Relaxed structures: amorphous As39Ga11.5Se49.5

A learned potential made each cell by melting and quenching, and set its density. DFT then relaxed only the atoms.

A cell of the glass (As31Ga9Se39), relaxed in r2SCAN-D3:
79
Lattice="13.0905 0 0 0 13.0905 0 0 0 13.0905" pbc="T T T"
Se 11.441 3.718 0.184
Se 9.243 8.3 0.446
Se 4.912 1.187 0.548
Se 0.294 9.821 1.026
As 5.983 10.321 0.956
As 2.627 0.488 1.1
Se 1.751 2.724 1.073
As 6.921 7.909 1.082
As 9.313 4.126 1.199
Se 8.288 1.876 1.473
Se 1.23 6.03 1.524
Se 12.84 0.131 2.553
As 3.159 5.143 2.618
Ga 1.014 8.178 2.623
As 5.612 0.707 2.73
As 4.324 7.322 2.66
Ga 0.345 2.375 2.985
As 6.894 4.94 3.299
Se 3.444 0.012 3.38
Se 7.672 8.046 3.436
As 9.432 1.388 3.569
Se 11.725 3.906 3.577
Se 3.005 9.008 3.674
As 8.487 12.131 3.8
Se 10.419 10.808 4.129
Se 5.763 2.888 4.24
Se 12.347 7.764 4.314
As 5.852 6.831 4.498
Ga 13.08 5.474 4.746
Ga 12.102 12.452 4.665
Se 1.856 2.536 5.002
Se 8.547 4.743 5.035
As 2.383 4.956 5.001
As 7.938 2.413 5.328
Se 1.02 11.171 5.54
As 5.497 11.65 5.789
Se 11.141 0.916 6.211
Se 7.783 12.079 6.184
Ga 0.071 8.949 6.338
Ga 12.955 2.418 6.484
Se 4.99 9.657 7.004
Se 12.41 4.734 7.12
Se 4.319 0.263 7.219
Se 1.891 7.77 7.301
Ga 2.064 12.313 7.415
Se 11.133 9.475 7.472
Ga 1.307 5.661 8.179
Se 3.362 4.405 8.346
Se 0.999 1.223 8.4
As 7.526 1.477 8.51
Se 8.679 3.629 8.509
As 6.46 9.423 8.888
Se 2.418 10.642 9.121
Se 5.27 7.346 9.181
As 11.527 7.94 9.231
Se 9.13 13.062 9.5
Se 9.273 7.101 9.553
As 12.544 12.73 9.585
As 10.705 3.126 9.659
Ga 4.659 0.126 9.78
Se 6.088 1.929 10.359
As 5.385 10.977 10.641
As 2.944 4.084 10.679
Se 0.991 5.643 10.732
As 1.429 8.079 10.93
As 1.343 11.748 10.923
Se 2.745 0.624 11.149
As 11.375 9.626 11.063
As 9.784 1.507 11.263
As 8.964 8.92 11.257
As 10.567 4.989 11.357
Se 12.025 0.695 11.649
As 5.296 7.264 11.584
Se 4.812 4.956 11.939
Se 8.302 4.653 12.14
Se 7.16 11.412 12.243
As 12.616 8.135 12.62
As 3.918 10.456 12.622
As 3.223 8.095 12.663

A cell of the glass (As31Ga9Se39), relaxed in r2SCAN-D3:
79
Lattice="13.0905 0 0 0 13.0905 0 0 0 13.0905" pbc="T T T"
Ga 5.869 2.114 0.181
Ga 9.393 9.277 0.226
Se 13.082 6.068 0.413
As 5.778 8.277 0.417
Ga 8.454 0.019 0.629
As 1.271 8.108 0.585
Se 3.033 10.84 0.847
As 5.103 4.296 0.982
As 2.621 3.947 1.221
As 11.621 11.67 1.173
Se 2.75 1.529 1.347
Se 11.51 9.3 1.326
Ga 0.333 1.269 1.688
Se 6.253 0.275 1.768
As 9.125 3.032 1.815
Se 7.645 9.01 1.771
Se 8.429 5.382 1.903
As 4.276 9.24 2.134
Se 2.836 7.266 2.193
Se 9.603 0.112 2.692
Se 0.263 12.202 2.696
Se 12.612 3.266 2.796
As 7.715 1.521 3.324
Se 2.799 4.398 3.882
Ga 9.57 5.428 3.976
Se 11.824 6.61 3.968
Se 9.88 10.1 4.315
As 0.766 3.297 4.803
Se 6.379 10.974 4.778
Se 10.057 3.195 4.868
As 4.646 3.308 4.964
Se 0.794 9.892 5.303
Se 3.13 13.028 5.297
Ga 10.563 8.17 5.461
As 12.582 5.223 5.823
Se 8.496 6.738 5.767
As 3.427 7.093 5.827
Se 12.356 0.575 6.039
As 8.333 10.584 6.101
Ga 1.108 12.094 6.27
Ga 5.149 12.171 6.42
Se 8.846 12.922 6.444
As 4.975 5.259 6.497
Se 8.727 3.307 6.821
As 1.316 6.417 6.923
As 3.759 2.11 7.021
Se 5.939 1.257 7.258
As 0.573 8.772 7.408
As 10.955 12.355 7.442
As 9.529 5.408 7.631
Se 11.317 8.292 7.697
Se 3.722 7.94 8.075
As 5.933 9.008 8.097
As 4.253 4.121 8.532
Se 5.306 11.209 8.625
Se 0.571 2.887 8.7
Se 1.418 12.074 8.727
As 2.248 1.143 8.989
Se 7.686 5.455 9.175
As 1.943 4.753 9.356
Se 10.755 0.55 9.507
Se 6.325 8.32 10.371
Se 11.072 4.787 10.536
Se 0.32 8.501 10.539
As 11.068 11.597 10.648
Se 5.091 0.889 11.341
As 8.94 5.581 11.253
Se 9.795 7.923 11.299
Ga 12.02 6.818 11.528
As 2.467 7.905 11.489
As 2.795 1.295 11.608
As 2.67 3.79 11.622
As 3.227 10.289 11.597
Se 4.822 4.786 11.676
As 5.673 10.115 11.85
Se 8.925 11.417 12.024
As 12.884 12.203 12.185
Se 12.375 1.432 12.618
Se 8.32 2.314 12.69

A cell of the glass (As31Ga9Se40), relaxed in r2SCAN-D3:
80
Lattice="13.1517 0 0 0 13.1517 0 0 0 13.1517" pbc="T T T"
Se 2.711 7.411 0.116
As 9.88 9.837 0.615
Ga 2.259 5.111 0.712
As 12.275 10.538 0.695
As 6.856 7.279 0.853
Se 8.751 0.277 1.189
As 10.66 7.532 1.21
As 6.386 1.074 1.444
As 0.038 4.432 1.617
Ga 6.178 5.05 1.705
Se 12.057 0.76 1.835
As 12.684 8.583 2.226
Se 5.383 12.238 2.197
Se 5.624 8.714 2.257
Ga 3.584 7.48 2.371
As 0.718 2.192 2.515
Se 3.894 5.021 2.595
As 10.024 1.791 2.659
As 9.349 10.19 3.019
As 9.005 7.725 3.061
Se 7.439 4.181 3.563
Se 11.602 9.749 4.054
As 3.042 11.571 4.101
Se 3.719 1.886 4.238
Se 2.303 8.273 4.253
Se 9.299 0.301 4.44
Se 11.56 5.894 4.402
As 5.006 13.002 4.507
Se 0.053 2.405 4.819
As 6.869 6.047 4.92
As 10.366 7.752 5.133
As 4.097 9.613 5.161
Se 1.587 12.331 5.904
As 2.092 1.566 5.981
Se 1.565 4.949 6.015
Se 4.828 5.407 6.123
As 9.677 1.753 6.3
Se 8.783 10.804 6.443
As 12.399 5.089 6.598
Se 8.174 5.485 6.892
Se 7.485 1.379 7.106
As 1.985 6.954 7.302
As 7.286 9.214 7.387
As 3.061 10.217 7.418
Se 11.139 0.055 7.539
As 4.855 11.954 7.596
Se 12.741 7.182 7.752
As 6.089 5.923 8.104
As 9.219 11.956 8.536
Se 4.071 0.687 8.828
As 9.027 8.211 8.911
Se 0.668 2.287 9.098
Se 4.39 8.893 9.067
Ga 7.818 2.456 9.224
As 6.149 10.502 9.196
Se 9.971 3.452 9.331
Se 5.735 3.787 9.333
Se 2.84 5.983 9.338
Se 0.866 11.498 9.394
Ga 11.477 1.6 9.522
Se 10.164 10.151 9.821
Ga 1.983 0.346 10.029
Ga 1.385 4.374 10.313
Se 7.936 7.011 10.657
Se 7.56 0.658 10.972
As 1.734 9.949 10.988
Se 11.22 0.1 11.333
Se 12.651 5.376 11.305
Ga 5.22 4.741 11.536
Se 5.568 7.219 11.847
Se 3.056 3.656 12.047
Se 12.842 9.128 11.998
Se 5.034 11.523 12.075
As 5.446 0.788 12.237
Ga 9.542 1.44 12.294
Se 1.976 0.414 12.439
As 12.431 3.397 12.655
As 2.715 11.373 12.89
Se 6.776 3.717 12.958
Se 10.063 3.623 13.073

A cell of the glass (As31Ga9Se39), relaxed in r2SCAN-D3:
79
Lattice="13.0905 0 0 0 13.0905 0 0 0 13.0905" pbc="T T T"
Se 11.643 6.055 0.017
Se 2.538 12.297 0.035
Ga 9.519 11.692 0.06
Ga 5.784 9.316 0.252
As 12.492 1.735 0.43
Se 4.727 5.693 0.627
Se 7.519 7.762 0.994
Ga 4.472 3.407 1.339
Se 3.563 8.686 1.255
As 10.387 2.572 1.405
Se 5.953 11.394 1.495
Se 6.579 2.308 1.826
Ga 3.494 11.102 1.847
As 10.987 4.91 2.087
Se 0.753 0.982 2.162
Se 9.406 11.73 2.532
Se 12.956 9.622 2.669
Se 0.113 4.955 2.914
As 7.24 8.089 3.32
Ga 7.363 10.539 3.307
Se 3.303 3.788 3.417
Se 10.424 2.227 3.76
As 6.956 3.409 3.938
Ga 11.219 10.717 3.901
As 5.151 5.174 4.024
Ga 12.571 1.242 4.123
Se 2.871 11.42 4.098
As 9.509 7.451 4.248
As 2.582 7.54 4.326
As 5.545 1.481 4.496
As 1.263 9.703 4.624
As 7.645 0.263 5.201
Ga 0.135 4.713 5.303
Se 6.605 11.227 5.422
Se 12.279 12.314 5.443
Se 4.446 8.617 5.471
Se 10.169 9.316 5.545
Se 0.927 2.404 5.765
Se 8.471 6.269 6.074
Se 1.48 6.512 6.173
Se 5.061 4.928 6.428
As 10.564 0.853 6.783
Se 4.974 1.724 6.93
Se 11.462 4.577 6.94
As 7.385 8.119 7.148
Se 8.542 2.711 7.317
As 5.018 7.165 7.286
As 7.076 0.781 7.579
As 12.401 2.492 7.684
Se 2.272 12.521 7.688
Se 13.036 8.55 8.366
Se 10.166 12.42 8.575
As 2.273 8.857 8.821
As 2.877 1.341 9.025
Se 8.265 7.649 9.351
As 0.61 11.956 9.357
As 8.793 3.87 9.481
Se 5.399 4.518 9.992
Se 4.735 0.263 10.169
As 7.955 9.89 10.291
Se 10.736 2.831 10.447
As 2.865 7.005 10.392
Se 0.994 0.917 10.533
As 0.663 5.945 10.453
As 12.251 7.976 10.516
As 2.178 10.475 10.646
Ga 10.096 0.531 10.676
As 7.024 2.975 10.953
Se 5.627 9.736 11.03
As 6.089 6.058 11.741
Se 8.094 0.041 11.921
As 0.379 9.517 12.047
Se 9.391 9.443 12.17
Se 8.021 4.728 12.332
Se 11.699 12.62 12.393
As 4.441 0.57 12.529
Se 3.229 2.617 12.563
As 1.995 7.767 12.613
As 0.846 5.486 12.878

A cell of the glass (As31Ga9Se39), relaxed in r2SCAN-D3:
79
Lattice="13.0905 0 0 0 13.0905 0 0 0 13.0905" pbc="T T T"
Se 8.196 5.861 0.158
Se 4.629 6.262 0.189
Se 3.48 10.383 0.279
Se 7.523 12.356 0.306
Ga 2.119 12.397 0.534
As 9.243 10.717 0.734
Se 12.858 8.78 1.4
Ga 12.558 11.169 1.367
As 2.748 3.224 1.624
Se 11.046 5.15 1.679
Se 12.285 1.821 1.844
Se 8.044 2.429 2.074
As 7.588 9.577 2.16
As 4.148 9.722 2.427
Se 10.504 11.893 2.378
As 0.213 5.393 2.597
As 6.317 4.116 2.804
Ga 10.398 2.969 2.867
Se 1.225 12.28 2.868
As 4.552 2.253 3.081
As 0.769 2.956 3.229
Se 8.999 7.874 3.194
Ga 11.44 8.314 3.163
As 5.13 11.858 3.219
As 7.536 11.442 3.818
As 2.224 10.342 3.931
Se 12.028 6.281 4.505
Se 3.393 6.476 4.777
Se 7.11 4.862 4.887
Se 10.556 2.824 5.195
Se 11.562 9.81 5.156
Se 3.613 2.29 5.253
Se 3.869 11.504 5.256
Ga 9.291 8.785 5.489
As 5.131 7.844 5.676
Se 7.518 10.277 5.923
Ga 8.35 3.113 6.038
Se 7.093 1.054 6.118
Ga 3.238 4.499 6.086
As 13.066 8.12 6.11
Se 9.548 6.835 6.85
As 0.693 2.24 6.943
Se 1.013 4.603 7.049
As 0.343 12.097 7.286
Se 4.123 9.292 7.438
As 6.135 6.477 7.601
As 11.618 7.21 7.935
As 5.786 1.566 7.998
Se 4.84 4.487 7.977
Se 8.582 3.902 8.327
Se 0.378 9.902 8.378
Se 11.465 12.964 8.372
As 11.08 9.555 8.524
As 11.938 2.235 8.616
As 5.658 12.044 8.551
Se 2.172 12.584 8.774
As 2.231 1.872 8.866
As 4.727 7.754 9.17
As 2.437 6.63 9.329
Se 7.88 11.604 9.265
As 7.705 2.075 9.536
As 8.66 8.337 10.244
Se 0.431 2.319 10.448
As 3.083 4.683 10.707
Se 4.675 11.957 10.699
Se 10.711 9.478 10.894
As 9.066 5.936 11.002
As 5.404 5.43 11.186
Se 11.426 6.111 11.348
Se 1.723 7.839 11.263
Se 6.296 2.957 11.446
Ga 6.838 11.188 11.421
Se 7.04 8.833 11.899
Se 10.194 2.535 11.982
Se 0.121 12.03 12.363
As 11.88 4.104 12.602
As 2.279 5.973 12.732
Ga 8.222 3.493 12.931
Se 2.951 1.537 13.059

A cell of the glass (As31Ga9Se40), relaxed in r2SCAN-D3:
80
Lattice="13.1517 0 0 0 13.1517 0 0 0 13.1517" pbc="T T T"
Ga 1.863 10.936 0.116
As 10.807 12.412 0.128
As 3.344 12.929 0.239
As 10.047 7.641 0.661
Se 0.046 0.927 0.804
Se 9.405 1.065 1.043
As 11.36 2.485 1.016
Se 12.324 8.226 1.076
As 5.385 4.67 1.153
As 7.024 10.662 1.343
Se 1.626 5.569 1.434
As 3.183 3.858 2.091
Se 4.2 12.148 2.421
As 6.491 12.859 2.422
Se 1.396 10.673 2.537
Se 6.514 3.127 2.633
Se 8.191 9.349 2.938
Ga 0.157 12.758 2.909
Ga 12.328 9.696 2.969
Se 11.841 2.858 3.344
Se 11.163 11.761 3.338
Se 5.917 6.863 3.551
Se 9.933 6.056 3.724
As 9.672 3.608 3.926
As 12.421 6.334 3.868
Se 1.334 1.095 4.425
Ga 5.876 4.611 4.357
Se 3.358 4.467 4.45
As 3.878 7.129 4.765
As 8.795 10.535 4.905
As 6.751 12.284 4.905
Se 12.253 8.411 4.991
Se 8.34 0.843 5.383
Se 4.671 9.68 5.57
Se 12.719 4.86 5.822
As 10.286 4.83 6.008
Se 1.099 10.961 6.082
Se 8.574 8.6 6.216
Se 7.254 4.672 6.328
As 4.578 12.912 6.284
As 1.96 13.108 6.358
Ga 7.154 2.349 6.798
Se 4.824 2.039 6.961
As 4.05 6.191 7.126
Se 11.69 0.846 7.187
Ga 6.421 9.136 7.162
Ga 2.815 9.603 7.15
Se 1.988 7.403 7.377
As 10.038 12.265 7.769
As 10.803 2.914 7.947
Se 5.605 7.358 8.484
Ga 5.029 12.073 8.567
Se 7.038 10.85 8.701
Se 11.434 10.725 8.932
Se 8.657 2.349 8.988
As 1.117 3.406 9.094
As 13.081 5.58 9.069
Se 3.013 10.811 9.271
As 9.064 0.089 9.867
As 12.003 3.531 10.033
Se 9.856 6.421 10.238
As 12.84 12.252 10.161
Se 5.047 0.545 10.298
As 4.45 3.763 10.755
As 4.544 9.804 10.995
As 11.101 0.597 11.15
As 7.618 5.863 11.054
Se 0.275 6.779 11.096
Se 2.061 3.168 11.305
Se 4.192 6.037 11.426
As 9.408 8.95 11.776
Se 12.945 10.653 11.968
Se 7.203 8.025 12.148
As 5.204 12.063 12.059
Ga 1.975 5.558 12.25
As 10.69 5.643 12.395
Se 8.654 11.185 12.645
Se 5.417 2.808 12.709
Se 8.569 4.49 12.778
Se 3.202 9.006 12.752
